Relaxed structures from a DFT study of the reaction C3H9OSi* + H* → C3H10OSi at a full inhibitor layer of (dimethylamino)trimethylsilane (bound by SiMe3(NMe2) + H* → SiC3H9* + C2H7N; 3.4 per nm²) on amorphous InGaZnO4 with 6.9 OH per nm²

They can include metastable forms and reference structures, such as a clean host or a free molecule. Learned potentials proposed many of the starting structures, and made any amorphous part.

A slab (C9Ga12H36In12O54Si3Zn12), relaxed in r2SCAN+rVV10 with the first 49 atoms held:
138
Lattice="10.829 0 0 0.3179 10.7511 0 0 0 30" pbc="T T F"
H 6.159 1.301 6.038
H 9.985 6.903 6
O 6.706 1.677 6.732
H 1.831 8.44 6.737
O 10.09 6.826 6.95
O 8.868 9.608 7.05
H 6.772 5.285 7.134
O 2.513 8.651 7.381
H 3.297 10.146 7.561
Zn 3.717 7.121 7.902
Zn 6.086 3.032 8.03
O 6.423 4.947 7.963
O 2.601 5.678 8.016
In 7.698 0.346 8.124
Zn 0.766 6.134 8.088
Ga 9.493 8.29 8.071
O 3.888 10.652 8.162
O 5.386 7.717 8.442
O 4.489 2.702 9.114
O 0.259 7.92 9.051
O 1.716 3.176 9.243
Zn 1.709 9.127 9.236
Ga 4.83 9.322 9.173
O 7.258 2.042 9.269
In 2.622 1.39 9.402
H 9.552 5.044 9.396
O 10.501 5.272 9.447
O 6.345 10.305 9.376
O 8.415 7.617 9.45
In 3.377 4.463 9.578
In 6.727 6.307 9.645
O 9.246 10.389 9.787
O 0.994 0.127 9.881
O 3.435 8.629 10.243
In 5.629 1.426 10.6
O 8.09 4.944 10.619
O 4.987 5.459 10.582
Ga 10.218 0.599 10.681
O 9.913 2.411 10.734
Zn 8.079 2.971 10.749
In 10.23 7.105 10.838
In 7.68 9.351 10.783
In 0.573 3.853 10.89
O 3.678 0.929 11.12
O 2.184 5.177 11.183
Zn 4.381 7.154 11.381
O 6.287 7.765 11.385
O 6.467 2.804 11.964
Zn 2.419 8.977 11.968
O 0.554 8.535 11.849
O 6.566 0.066 11.993
O 1.528 2.453 12.207
O 10.39 5.534 12.214
Zn 5.689 4.553 12.279
Ga 8.662 4.993 12.43
O 9.962 0.333 12.516
O 8.745 8.31 12.474
Ga 2.891 1.2 12.862
O 3.341 7.342 12.909
Ga 7.075 7.551 13.09
Ga 10.261 9.325 13.078
O 8.926 3.329 13.191
In 2.416 5.433 13.23
O 7.166 5.727 13.202
O 3.099 10.097 13.315
In 10.705 2.134 13.494
O 4.284 4.597 13.605
In 6.459 1.217 13.655
O 4.404 1.703 13.891
Zn 4.131 8.617 14.173
O 6.034 8.424 14.321
O 1.59 1.272 14.417
O 1.101 6.674 14.392
O 0.992 4.031 14.786
O 10.747 9.589 14.826
Ga 4.681 3.3 14.857
H 1.642 7.325 14.901
O 6.569 2.934 15.003
Ga 8.353 3.358 14.981
Zn 1.823 10.259 15.146
O 7.681 10.702 15.117
O 9.61 2.062 15.408
O 9.047 5.001 15.449
Ga 10.897 5.472 15.396
O 2.727 8.579 15.593
Zn 9.154 0.264 15.776
O 8.403 7.876 15.821
Ga 7.028 9.102 15.755
H 5.726 5.621 15.903
In 1.895 2.521 16.02
H 3.957 0.399 16.243
O 3.617 3.477 16.292
Zn 10.323 8.413 16.325
H 2.986 8.457 16.514
Ga 8.633 6.304 16.747
H 4.215 5.646 16.803
C 5.247 6.002 16.816
H 5.268 7.091 16.758
H 5.385 1.173 16.921
O 10.536 6.572 16.859
O 1.403 0.772 17.027
C 4.449 0.671 17.184
H 0.492 0.639 17.325
O 6.212 9.047 17.356
O 10.095 10.044 17.376
H 3.829 1.396 17.707
H 6.285 3.035 17.784
O 7.759 5.709 18.149
H 3.618 7.898 18.173
H 2.684 9.433 18.2
Si 5.131 9.924 18.212
H 7.744 1.241 18.407
Si 6.149 5.431 18.354
C 5.908 3.61 18.633
C 3.575 8.917 18.569
H 9.327 1.96 18.694
H 4.849 3.366 18.736
H 7.855 8.678 18.999
Si 9.764 10.272 18.992
C 8.626 1.196 19.051
H 6.437 3.279 19.529
H 9.357 7.917 19.536
H 0.905 0.322 19.622
H 3.443 8.807 19.648
C 8.756 8.832 19.594
H 6.324 0.34 19.843
H 5.782 7.426 19.774
C 5.59 6.358 19.872
C 5.753 10.466 19.887
H 1.012 9.359 19.988
C 0.511 10.33 19.987
H 8.316 1.492 20.056
H 4.524 6.217 20.069
H 4.64 0.305 20.355
H 5.959 9.62 20.545
H 8.459 8.952 20.639
H 6.141 5.999 20.745
H 11.101 10.574 21.026
